Computed properties of CsTiTeSe (Pmm2)

CsTiTeSe was derived from KTiSSe (Pmm2; itself a randomly generated crystal) by replacing K by Cs, then replacing S by Te.

The geometry is from LDA (our DFT code, 420 eV cutoff) under symmetry constraints. Single-point runs followed with r2SCAN (our DFT code) and optB88-vdW (VASP). Values from the machine-learned potential MACE-MPA-0 follow a separate relaxation.

Computing times, on virtual CPUs of a shared Intel Xeon (Granite Rapids) server
Method | k-points | One run
LDA (our DFT code) | 9×8×5 | 3.1 min on 2 CPUs
optB88-vdW (VASP) | 9×8×5 | not given
r2SCAN (our DFT code) | 9×8×5 | 3.6 min on 1 CPU
MACE-MPA-0 | n/a | under 1 s on 1 CPU
One run is the wall time to compute the 4-atom cell from scratch, at fixed geometry with those k-points, plus any analysis of its bands, orbitals and charges, which differs between methods.

A machine-learned potential finds that this structure, once disturbed, distorts and gains at least 113 meV per atom. The density of states is a broadened average over interpolated bands, and can be 20% or more from the value at the Fermi level itself. Spin-orbit coupling is left out of the properties listed below, though the crystal holds Te. The Fermi velocity is from interpolated bands, which at times puts it 10 to 20% too low. The spins were started parallel, and another order may lie lower.

The crystal is orthorhombic (Pmm2). Its primitive cell in extended XYZ format, in Å:
4
Lattice="4.4262 0 0 0 4.1471 0 0 0 8.1703" pbc="T T T"
Te 2.213 0 6.911
Cs 2.213 2.074 3.978
Ti 0 0 0.171
Se 0 2.074 1.439

Property | LDA | MACE-MPA-0 | r2SCAN | optB88-vdW
Band gap (eV) | 0.00 | n/a | 0.25 | 0.00
Formation energy (eV/atom) | −0.746 | −0.827 | n/a | n/a
Spin moment per atom (μB) | 0.25 | n/a | 0.25 | 0.25
Volume per atom (Å³) | 37.49 | 41.44 | n/a | n/a
Density of states at E_F (states/eV per atom) | 0.81 | n/a | n/a | 0.73
Mean Fermi velocity (10⁵ m/s) | 1.3 | n/a | n/a | 1.3

It has no band gap in LDA, and the states at the Fermi level are mainly Ti d.

At 0 K, MACE-MPA-0 finds it unstable against strain.